Relaxed structures from a DFT study of the reaction SiH2CH3* → SiH2* + CH3* (decomposition of an adsorbed fragment; the group's CH3 moves to a surface Si atom that is three or more bonds from its site, and its Si atom bonds to a surface Ge atom that is two bonds from its site) at the two atoms of one dimer (Si-SiH2CH3 and Si-H) on otherwise clean Si0.5Ge0.5(001)-2×1, strained to the lattice of Si (−2.0%)

They can include metastable forms and reference structures, such as a clean host or a free molecule. Learned potentials proposed many of the starting structures, and made any amorphous part.

A slab (CGe55H38Si58), relaxed in r2SCAN+rVV10 with the first 64 atoms held:
152
Lattice="15.3748 0 0 0 15.3748 0 0 0 25" pbc="T T F"
H 1.922 0.803 6.033
H 5.766 0.766 6
H 9.609 0.803 6.033
H 13.453 0.766 6
H 1.922 3.04 6.033
H 9.609 3.04 6.033
H 5.766 3.078 6
H 13.453 3.078 6
H 1.922 4.647 6.033
H 5.766 4.647 6.033
H 9.609 4.61 6
H 13.453 4.61 6
H 1.922 6.884 6.033
H 5.766 6.884 6.033
H 9.609 6.921 6
H 13.453 6.921 6
H 1.922 8.453 6
H 5.766 8.453 6
H 9.609 8.453 6
H 13.453 8.491 6.033
H 13.453 10.728 6.033
H 1.922 10.765 6
H 5.766 10.765 6
H 9.609 10.765 6
H 1.922 12.335 6.033
H 5.766 12.335 6.033
H 9.609 12.297 6
H 13.453 12.335 6.033
H 1.922 14.571 6.033
H 5.766 14.571 6.033
H 9.609 14.609 6
H 13.453 14.571 6.033
Si 1.922 1.922 7.018
Ge 5.766 1.922 7.018
Si 9.609 1.922 7.018
Ge 13.453 1.922 7.018
Si 1.922 5.766 7.018
Si 5.766 5.766 7.018
Ge 9.609 5.766 7.018
Ge 13.453 5.766 7.018
Ge 1.922 9.609 7.018
Ge 5.766 9.609 7.018
Ge 9.609 9.609 7.018
Si 13.453 9.609 7.018
Si 1.922 13.453 7.018
Si 5.766 13.453 7.018
Ge 9.609 13.453 7.018
Si 13.453 13.453 7.018
Si 0 1.922 8.424
Ge 3.844 1.922 8.424
Si 7.687 1.922 8.424
Ge 11.531 1.922 8.424
Ge 0 5.766 8.424
Si 3.844 5.766 8.424
Ge 7.687 5.766 8.424
Ge 11.531 5.766 8.424
Ge 0 9.609 8.424
Si 3.844 9.609 8.424
Si 7.687 9.609 8.424
Si 11.531 9.609 8.424
Ge 0 13.453 8.424
Ge 3.844 13.453 8.424
Si 7.687 13.453 8.424
Si 11.531 13.453 8.424
Si 7.678 0.001 9.801
Si 15.319 0.028 9.81
Ge 15.324 3.822 9.84
Si 3.887 3.875 9.787
Ge 3.831 7.682 9.816
Ge 7.669 7.709 9.847
Ge 11.567 7.703 9.826
Si 15.355 7.687 9.82
Ge 3.865 11.507 9.819
Si 7.693 11.534 9.765
Si 11.581 11.545 9.76
Si 15.372 11.533 9.811
Ge 7.666 3.807 9.859
Si 11.565 3.838 9.866
Ge 11.533 15.339 9.872
Ge 3.844 15.372 9.88
Si 9.643 11.528 11.034
Si 1.85 0.027 11.143
Ge 1.97 3.821 11.142
Si 1.875 7.717 11.143
Si 9.631 7.673 11.136
Si 1.908 11.509 11.118
Si 9.551 15.308 11.2
Si 13.464 0.006 11.293
Ge 9.625 3.814 11.267
Ge 5.729 3.881 11.327
Si 13.435 3.866 11.303
Ge 5.733 7.687 11.332
Ge 13.491 7.725 11.31
Ge 5.812 11.525 11.261
Ge 13.479 11.543 11.263
Ge 5.806 15.365 11.337
Si 9.723 9.629 12.326
Si 1.913 1.898 12.512
Ge 1.906 5.79 12.543
Si 1.924 9.628 12.471
Ge 1.89 13.447 12.491
Si 9.541 13.36 12.498
Si 9.576 1.773 12.646
Si 13.474 1.947 12.645
Ge 9.576 5.822 12.615
Si 13.487 9.645 12.735
Si 13.493 13.477 12.696
Ge 5.677 1.942 12.798
Ge 13.458 5.777 12.794
Ge 5.763 9.628 12.768
Ge 5.764 13.41 12.812
Ge 5.787 5.794 12.863
Si 7.936 9.663 13.741
Ge 0.044 1.891 14.03
Ge 11.547 2.155 14.036
Si 0.105 9.562 13.985
Si 3.704 9.704 14.032
Ge 11.45 9.753 13.972
Ge 11.463 13.294 13.96
Si 3.661 2.006 14.081
Si 0.073 5.941 14.127
Si 3.723 13.265 14.079
Si 7.777 13.257 14.119
Si 0.034 13.579 14.069
Ge 7.677 2.111 14.192
Ge 3.757 5.641 14.215
Ge 11.432 5.86 14.165
Ge 7.785 5.853 14.287
Ge 10.785 0.039 14.827
Si 0.944 3.923 14.841
Si 2.806 7.706 14.815
Si 0.944 11.576 14.777
Si 8.425 -0.001 14.867
Ge 2.847 15.308 14.874
Si 10.807 7.873 15.281
Si 8.414 7.987 15.295
Si 8.514 11.323 15.29
Si 10.815 3.945 15.423
Si 0.578 7.795 15.517
Ge 0.465 0.014 15.677
Ge 8.344 3.919 15.729
Ge 3.216 11.479 15.664
Ge 10.993 11.516 15.668
Ge 3.198 3.755 15.752
H 6.072 9.676 16.591
H 11.369 7.951 16.663
Si 7.557 9.688 16.757
H 12.769 3.811 16.969
C 11.684 3.809 17.089
H 11.393 2.89 17.602
H 11.406 4.656 17.719
H 7.851 9.688 18.219

A slab (CGe55H38Si58), relaxed in r2SCAN+rVV10 with the first 64 atoms held:
152
Lattice="15.3748 0 0 0 15.3748 0 0 0 25" pbc="T T F"
H 1.922 0.803 6.033
H 5.766 0.766 6
H 9.609 0.803 6.033
H 13.453 0.766 6
H 1.922 3.04 6.033
H 9.609 3.04 6.033
H 5.766 3.078 6
H 13.453 3.078 6
H 1.922 4.647 6.033
H 5.766 4.647 6.033
H 9.609 4.61 6
H 13.453 4.61 6
H 1.922 6.884 6.033
H 5.766 6.884 6.033
H 9.609 6.921 6
H 13.453 6.921 6
H 1.922 8.453 6
H 5.766 8.453 6
H 9.609 8.453 6
H 13.453 8.491 6.033
H 13.453 10.728 6.033
H 1.922 10.765 6
H 5.766 10.765 6
H 9.609 10.765 6
H 1.922 12.335 6.033
H 5.766 12.335 6.033
H 9.609 12.297 6
H 13.453 12.335 6.033
H 1.922 14.571 6.033
H 5.766 14.571 6.033
H 9.609 14.609 6
H 13.453 14.571 6.033
Si 1.922 1.922 7.018
Ge 5.766 1.922 7.018
Si 9.609 1.922 7.018
Ge 13.453 1.922 7.018
Si 1.922 5.766 7.018
Si 5.766 5.766 7.018
Ge 9.609 5.766 7.018
Ge 13.453 5.766 7.018
Ge 1.922 9.609 7.018
Ge 5.766 9.609 7.018
Ge 9.609 9.609 7.018
Si 13.453 9.609 7.018
Si 1.922 13.453 7.018
Si 5.766 13.453 7.018
Ge 9.609 13.453 7.018
Si 13.453 13.453 7.018
Si 0 1.922 8.424
Ge 3.844 1.922 8.424
Si 7.687 1.922 8.424
Ge 11.531 1.922 8.424
Ge 0 5.766 8.424
Si 3.844 5.766 8.424
Ge 7.687 5.766 8.424
Ge 11.531 5.766 8.424
Ge 0 9.609 8.424
Si 3.844 9.609 8.424
Si 7.687 9.609 8.424
Si 11.531 9.609 8.424
Ge 0 13.453 8.424
Ge 3.844 13.453 8.424
Si 7.687 13.453 8.424
Si 11.531 13.453 8.424
Si 15.307 0.028 9.82
Ge 7.667 3.817 9.833
Si 11.559 3.847 9.838
Ge 15.3 3.817 9.847
Si 3.883 3.878 9.809
Ge 3.86 7.684 9.801
Ge 7.676 7.713 9.835
Ge 11.554 7.702 9.82
Si 15.354 7.686 9.812
Si 0 11.531 9.823
Ge 3.884 11.504 9.838
Si 7.709 11.534 9.765
Si 11.569 11.547 9.754
Si 7.675 15.372 9.802
Ge 11.524 15.337 9.88
Ge 3.843 15.37 9.889
Si 1.895 7.73 11.099
Si 9.624 7.703 11.142
Si 1.915 11.509 11.141
Si 9.648 11.573 11.052
Si 1.841 0.035 11.151
Ge 1.938 3.814 11.162
Ge 9.628 3.829 11.209
Si 9.542 15.318 11.206
Ge 5.755 3.845 11.328
Si 13.404 3.808 11.305
Ge 5.754 7.696 11.328
Ge 13.486 7.705 11.296
Ge 5.845 11.548 11.283
Ge 13.464 11.564 11.252
Ge 5.805 15.35 11.345
Si 13.454 15.369 11.314
Si 9.743 9.655 12.323
Si 9.586 1.868 12.529
Ge 1.977 5.84 12.514
Si 2.012 9.594 12.478
Si 9.548 13.383 12.536
Ge 1.909 13.454 12.51
Si 1.909 1.894 12.555
Ge 9.599 5.826 12.587
Si 13.406 1.91 12.702
Si 13.434 9.641 12.682
Si 13.453 13.469 12.728
Ge 5.739 1.918 12.824
Ge 13.382 5.737 12.751
Ge 5.795 5.773 12.826
Ge 5.809 9.637 12.769
Ge 5.853 13.422 12.865
Si 7.972 9.671 13.755
Si 0.055 9.651 13.91
Si 0.022 5.727 14.037
Si 3.769 9.678 14.049
Ge 11.449 9.718 13.993
Ge 11.443 13.256 14.033
Ge 0.004 1.811 14.073
Ge 7.798 1.766 14.143
Si 3.701 2 14.088
Ge 11.438 2.036 14.077
Si 3.769 13.304 14.071
Si 0.028 13.543 14.074
Ge 3.768 5.704 14.163
Ge 11.402 5.737 14.203
Si 7.87 13.384 14.21
Ge 7.763 5.934 14.282
Si 1.04 3.79 14.83
Si 0.937 7.704 14.759
Si 1.044 11.584 14.767
Ge 2.867 15.318 14.903
Ge 10.54 15.318 14.882
Ge 8.752 3.834 15.033
Si 3.262 7.744 15.29
Si 10.869 7.803 15.275
Si 8.48 8.013 15.326
Si 8.531 11.351 15.281
Ge 3.295 11.494 15.631
Si 8.27 15.267 15.619
Ge 3.277 3.791 15.711
Si 11.056 3.832 15.661
Ge 11.011 11.462 15.717
Ge 0.478 15.325 15.704
H 6.109 9.664 16.566
H 11.437 7.902 16.653
Si 7.592 9.723 16.759
C 3.62 7.774 17.134
H 4.696 7.677 17.289
H 3.125 6.941 17.636
H 3.294 8.712 17.587
H 7.847 9.698 18.229

A slab (CGe55H38Si58), relaxed in r2SCAN+rVV10 with the first 64 atoms held:
152
Lattice="15.3748 0 0 0 15.3748 0 0 0 25" pbc="T T F"
H 1.922 0.803 6.033
H 5.766 0.766 6
H 9.609 0.803 6.033
H 13.453 0.766 6
H 1.922 3.04 6.033
H 9.609 3.04 6.033
H 5.766 3.078 6
H 13.453 3.078 6
H 1.922 4.647 6.033
H 5.766 4.647 6.033
H 9.609 4.61 6
H 13.453 4.61 6
H 1.922 6.884 6.033
H 5.766 6.884 6.033
H 9.609 6.921 6
H 13.453 6.921 6
H 1.922 8.453 6
H 5.766 8.453 6
H 9.609 8.453 6
H 13.453 8.491 6.033
H 13.453 10.728 6.033
H 1.922 10.765 6
H 5.766 10.765 6
H 9.609 10.765 6
H 1.922 12.335 6.033
H 5.766 12.335 6.033
H 9.609 12.297 6
H 13.453 12.335 6.033
H 1.922 14.571 6.033
H 5.766 14.571 6.033
H 9.609 14.609 6
H 13.453 14.571 6.033
Si 1.922 1.922 7.018
Ge 5.766 1.922 7.018
Si 9.609 1.922 7.018
Ge 13.453 1.922 7.018
Si 1.922 5.766 7.018
Si 5.766 5.766 7.018
Ge 9.609 5.766 7.018
Ge 13.453 5.766 7.018
Ge 1.922 9.609 7.018
Ge 5.766 9.609 7.018
Ge 9.609 9.609 7.018
Si 13.453 9.609 7.018
Si 1.922 13.453 7.018
Si 5.766 13.453 7.018
Ge 9.609 13.453 7.018
Si 13.453 13.453 7.018
Si 0 1.922 8.424
Ge 3.844 1.922 8.424
Si 7.687 1.922 8.424
Ge 11.531 1.922 8.424
Ge 0 5.766 8.424
Si 3.844 5.766 8.424
Ge 7.687 5.766 8.424
Ge 11.531 5.766 8.424
Ge 0 9.609 8.424
Si 3.844 9.609 8.424
Si 7.687 9.609 8.424
Si 11.531 9.609 8.424
Ge 0 13.453 8.424
Ge 3.844 13.453 8.424
Si 7.687 13.453 8.424
Si 11.531 13.453 8.424
Si 7.673 -0.001 9.807
Si 15.313 0.024 9.811
Ge 7.661 3.819 9.835
Ge 15.32 3.817 9.843
Si 3.89 3.871 9.791
Si 11.583 3.852 9.84
Ge 3.821 7.684 9.808
Ge 7.668 7.708 9.845
Ge 11.562 7.7 9.83
Si 15.355 7.687 9.818
Si -0.001 11.534 9.817
Ge 3.882 11.509 9.83
Si 7.704 11.532 9.77
Si 11.583 11.545 9.762
Ge 11.521 15.341 9.883
Ge 3.836 15.368 9.878
Si 9.652 11.568 11.046
Si 1.844 0.02 11.145
Ge 1.968 3.812 11.14
Si 1.873 7.717 11.143
Si 1.916 11.509 11.119
Ge 9.635 3.83 11.189
Si 9.622 7.707 11.15
Si 9.537 15.321 11.224
Ge 5.745 3.849 11.327
Si 13.429 3.839 11.312
Ge 5.724 7.706 11.313
Ge 13.492 7.727 11.309
Ge 5.834 11.541 11.285
Ge 13.479 11.548 11.273
Ge 5.792 15.337 11.332
Si 13.46 15.363 11.296
Si 9.737 9.659 12.335
Si 1.915 1.891 12.514
Si 9.594 1.894 12.542
Ge 1.906 5.784 12.532
Si 1.93 9.627 12.472
Ge 1.897 13.443 12.5
Si 9.54 13.375 12.541
Ge 9.605 5.803 12.59
Si 13.456 1.913 12.661
Si 13.495 9.642 12.737
Si 13.468 13.475 12.723
Ge 5.689 1.906 12.798
Ge 5.732 5.793 12.816
Ge 13.484 5.766 12.775
Ge 5.771 9.626 12.775
Ge 5.815 13.415 12.863
Si 7.947 9.673 13.747
Ge 0.039 1.875 14.032
Ge 11.499 1.959 14.031
Si 0.113 9.561 13.985
Si 3.71 9.704 14.035
Ge 11.463 9.725 13.986
Ge 11.454 13.231 14.022
Ge 7.739 1.772 14.117
Si 3.668 1.986 14.076
Ge 11.465 5.827 14.147
Si 0.085 5.935 14.126
Si 3.74 13.264 14.082
Si 0.031 13.576 14.073
Ge 3.74 5.639 14.215
Ge 7.716 5.974 14.234
Si 7.84 13.358 14.192
Si 0.943 3.908 14.833
Si 2.805 7.71 14.816
Si 0.949 11.577 14.779
Ge 2.847 15.295 14.884
Ge 10.538 15.283 14.864
Ge 8.504 3.85 15.082
Si 10.928 3.852 15.35
Si 10.847 7.83 15.28
Si 8.461 8.016 15.317
Si 8.503 11.341 15.286
Si 0.578 7.791 15.518
Si 8.261 15.266 15.558
Ge 0.465 0.005 15.686
Ge 3.197 3.739 15.742
Ge 3.22 11.48 15.665
Ge 10.986 11.454 15.72
H 6.072 9.632 16.578
H 11.406 7.895 16.663
Si 7.553 9.709 16.759
C 11.505 3.76 17.134
H 12.596 3.738 17.169
H 11.126 2.859 17.62
H 11.162 4.632 17.694
H 7.835 9.674 18.224

A slab (CGe55H40Si58), relaxed in r2SCAN+rVV10 with the first 64 atoms held:
154
Lattice="15.3748 0 0 0 15.3748 0 0 0 25" pbc="T T F"
H 1.922 0.803 6.033
H 5.766 0.766 6
H 9.609 0.803 6.033
H 13.453 0.766 6
H 1.922 3.04 6.033
H 9.609 3.04 6.033
H 5.766 3.078 6
H 13.453 3.078 6
H 1.922 4.647 6.033
H 5.766 4.647 6.033
H 9.609 4.61 6
H 13.453 4.61 6
H 1.922 6.884 6.033
H 5.766 6.884 6.033
H 9.609 6.921 6
H 13.453 6.921 6
H 1.922 8.453 6
H 5.766 8.453 6
H 9.609 8.453 6
H 13.453 8.491 6.033
H 13.453 10.728 6.033
H 1.922 10.765 6
H 5.766 10.765 6
H 9.609 10.765 6
H 1.922 12.335 6.033
H 5.766 12.335 6.033
H 9.609 12.297 6
H 13.453 12.335 6.033
H 1.922 14.571 6.033
H 5.766 14.571 6.033
H 9.609 14.609 6
H 13.453 14.571 6.033
Si 1.922 1.922 7.018
Ge 5.766 1.922 7.018
Si 9.609 1.922 7.018
Ge 13.453 1.922 7.018
Si 1.922 5.766 7.018
Si 5.766 5.766 7.018
Ge 9.609 5.766 7.018
Ge 13.453 5.766 7.018
Ge 1.922 9.609 7.018
Ge 5.766 9.609 7.018
Ge 9.609 9.609 7.018
Si 13.453 9.609 7.018
Si 1.922 13.453 7.018
Si 5.766 13.453 7.018
Ge 9.609 13.453 7.018
Si 13.453 13.453 7.018
Si 0 1.922 8.424
Ge 3.844 1.922 8.424
Si 7.687 1.922 8.424
Ge 11.531 1.922 8.424
Ge 0 5.766 8.424
Si 3.844 5.766 8.424
Ge 7.687 5.766 8.424
Ge 11.531 5.766 8.424
Ge 0 9.609 8.424
Si 3.844 9.609 8.424
Si 7.687 9.609 8.424
Si 11.531 9.609 8.424
Ge 0 13.453 8.424
Ge 3.844 13.453 8.424
Si 7.687 13.453 8.424
Si 11.531 13.453 8.424
Si 15.316 0.027 9.813
Ge 7.662 3.819 9.838
Ge 15.317 3.817 9.849
Si 3.893 3.871 9.795
Si 11.575 3.853 9.843
Ge 3.832 7.682 9.811
Ge 7.672 7.709 9.843
Ge 11.564 7.705 9.825
Si 15.36 7.684 9.817
Si -0.001 11.535 9.816
Ge 3.879 11.51 9.828
Si 7.699 11.531 9.767
Si 11.576 11.544 9.76
Si 7.669 15.373 9.802
Ge 11.523 15.338 9.875
Ge 3.84 15.369 9.881
Si 9.645 11.566 11.047
Si 1.846 0.027 11.146
Ge 1.97 3.813 11.143
Si 1.879 7.714 11.141
Si 9.63 7.682 11.144
Si 1.914 11.512 11.121
Ge 9.634 3.839 11.198
Si 9.54 15.341 11.202
Si 13.457 0.004 11.294
Ge 5.745 3.844 11.336
Si 13.42 3.835 11.316
Ge 5.734 7.678 11.324
Ge 13.493 7.704 11.303
Ge 5.83 11.541 11.283
Ge 13.472 11.552 11.267
Ge 5.795 15.358 11.341
Si 9.709 9.644 12.32
Si 1.913 1.894 12.522
Si 9.548 1.888 12.527
Ge 1.906 5.786 12.537
Si 1.932 9.626 12.467
Ge 1.897 13.447 12.498
Si 9.52 13.39 12.511
Ge 9.574 5.82 12.595
Si 13.43 1.917 12.681
Si 13.53 9.635 12.71
Si 13.491 13.483 12.71
Ge 5.72 1.912 12.829
Ge 5.762 5.776 12.844
Ge 13.465 5.754 12.792
Ge 5.757 9.617 12.759
Ge 5.802 13.423 12.852
Si 7.923 9.634 13.748
Ge 11.483 9.589 13.919
Ge 0.03 1.875 14.036
Ge 11.441 1.998 14.021
Si 0.125 9.553 13.99
Si 3.706 9.695 14.033
Ge 11.444 13.398 13.969
Ge 7.79 1.844 14.136
Si 3.676 1.987 14.079
Ge 11.429 5.789 14.15
Si 0.081 5.928 14.125
Si 3.735 13.27 14.082
Si 0.038 13.58 14.08
Ge 3.75 5.628 14.217
Si 7.827 13.419 14.182
Ge 7.764 5.867 14.254
Si 0.943 3.903 14.841
Si 2.808 7.695 14.816
Si 0.955 11.575 14.776
Ge 2.845 15.303 14.89
Ge 10.448 15.367 14.919
Si 10.815 7.783 15.294
Si 8.428 7.967 15.312
Si 8.375 11.355 15.265
Ge 10.803 11.461 15.28
Ge 8.415 3.825 15.427
Si 10.847 3.852 15.392
Si 0.579 7.781 15.522
Si 8.182 15.304 15.601
Ge 0.463 0.01 15.691
Ge 3.196 3.735 15.748
Ge 3.225 11.477 15.66
H 11.397 7.911 16.663
H 6.116 9.643 16.676
H 11.437 11.465 16.679
Si 7.605 9.672 16.786
H 7.897 3.767 16.874
H 12.709 3.724 17.037
C 11.619 3.746 17.104
H 11.286 2.843 17.619
H 11.329 4.611 17.703
H 7.96 9.695 18.233

A slab (CGe55H38Si58), relaxed in r2SCAN+rVV10 with the first 64 atoms held:
152
Lattice="15.3748 0 0 0 15.3748 0 0 0 25" pbc="T T F"
H 1.922 0.803 6.033
H 5.766 0.766 6
H 9.609 0.803 6.033
H 13.453 0.766 6
H 1.922 3.04 6.033
H 9.609 3.04 6.033
H 5.766 3.078 6
H 13.453 3.078 6
H 1.922 4.647 6.033
H 5.766 4.647 6.033
H 9.609 4.61 6
H 13.453 4.61 6
H 1.922 6.884 6.033
H 5.766 6.884 6.033
H 9.609 6.921 6
H 13.453 6.921 6
H 1.922 8.453 6
H 5.766 8.453 6
H 9.609 8.453 6
H 13.453 8.491 6.033
H 13.453 10.728 6.033
H 1.922 10.765 6
H 5.766 10.765 6
H 9.609 10.765 6
H 1.922 12.335 6.033
H 5.766 12.335 6.033
H 9.609 12.297 6
H 13.453 12.335 6.033
H 1.922 14.571 6.033
H 5.766 14.571 6.033
H 9.609 14.609 6
H 13.453 14.571 6.033
Si 1.922 1.922 7.018
Ge 5.766 1.922 7.018
Si 9.609 1.922 7.018
Ge 13.453 1.922 7.018
Si 1.922 5.766 7.018
Si 5.766 5.766 7.018
Ge 9.609 5.766 7.018
Ge 13.453 5.766 7.018
Ge 1.922 9.609 7.018
Ge 5.766 9.609 7.018
Ge 9.609 9.609 7.018
Si 13.453 9.609 7.018
Si 1.922 13.453 7.018
Si 5.766 13.453 7.018
Ge 9.609 13.453 7.018
Si 13.453 13.453 7.018
Si 0 1.922 8.424
Ge 3.844 1.922 8.424
Si 7.687 1.922 8.424
Ge 11.531 1.922 8.424
Ge 0 5.766 8.424
Si 3.844 5.766 8.424
Ge 7.687 5.766 8.424
Ge 11.531 5.766 8.424
Ge 0 9.609 8.424
Si 3.844 9.609 8.424
Si 7.687 9.609 8.424
Si 11.531 9.609 8.424
Ge 0 13.453 8.424
Ge 3.844 13.453 8.424
Si 7.687 13.453 8.424
Si 11.531 13.453 8.424
Si 15.317 0.027 9.811
Ge 7.66 3.819 9.839
Ge 15.316 3.817 9.849
Si 3.893 3.871 9.795
Si 11.572 3.853 9.845
Ge 3.83 7.681 9.809
Ge 7.672 7.71 9.844
Ge 11.564 7.705 9.825
Si 15.361 7.684 9.816
Si 0 11.535 9.815
Ge 3.879 11.51 9.828
Si 7.7 11.531 9.769
Si 11.577 11.544 9.76
Si 7.67 15.373 9.803
Ge 11.522 15.338 9.877
Ge 3.84 15.37 9.88
Si 9.648 11.568 11.05
Si 1.846 0.027 11.145
Ge 1.969 3.813 11.143
Si 1.879 7.714 11.141
Si 9.631 7.683 11.146
Si 1.914 11.511 11.12
Ge 9.63 3.836 11.202
Si 9.54 15.341 11.209
Si 13.459 0.005 11.29
Ge 5.744 3.845 11.338
Si 13.42 3.835 11.316
Ge 5.73 7.677 11.32
Ge 13.494 7.703 11.301
Ge 5.829 11.541 11.284
Ge 13.473 11.552 11.266
Ge 5.795 15.358 11.339
Si 9.705 9.647 12.322
Si 1.911 1.894 12.521
Si 9.551 1.892 12.538
Ge 1.904 5.786 12.536
Si 1.931 9.625 12.466
Ge 1.895 13.447 12.496
Si 9.513 13.385 12.52
Ge 9.577 5.814 12.599
Si 13.431 1.915 12.678
Si 13.533 9.634 12.707
Si 13.495 13.484 12.705
Ge 5.718 1.912 12.83
Ge 5.76 5.777 12.845
Ge 13.464 5.756 12.791
Ge 5.751 9.614 12.756
Ge 5.798 13.425 12.851
Si 7.915 9.631 13.745
Ge 11.492 9.584 13.922
Ge 0.028 1.874 14.035
Ge 11.449 2.001 14.026
Si 0.124 9.551 13.99
Si 3.704 9.694 14.032
Ge 11.455 13.396 13.97
Ge 7.779 1.846 14.148
Si 3.674 1.989 14.078
Si 0.079 5.928 14.123
Si 3.732 13.27 14.081
Si 0.038 13.58 14.079
Ge 3.747 5.628 14.216
Ge 11.432 5.786 14.153
Si 7.817 13.417 14.184
Ge 7.756 5.867 14.261
Si 0.94 3.903 14.84
Si 2.805 7.694 14.814
Si 0.952 11.574 14.775
Ge 2.844 15.304 14.887
Ge 10.452 15.367 14.908
Si 10.813 7.779 15.294
Si 8.426 7.968 15.309
Si 8.349 11.353 15.263
Ge 10.795 11.462 15.284
Si 10.851 3.852 15.397
Ge 8.406 3.828 15.456
Si 0.577 7.78 15.523
Si 8.187 15.299 15.595
Ge 0.462 0.01 15.691
Ge 3.192 3.736 15.747
Ge 3.222 11.478 15.658
H 11.393 7.905 16.664
H 6.107 9.624 16.692
Si 7.597 9.665 16.787
H 12.743 3.724 17.003
C 11.655 3.748 17.094
H 11.33 2.847 17.618
H 11.379 4.615 17.698
H 7.97 9.69 18.23
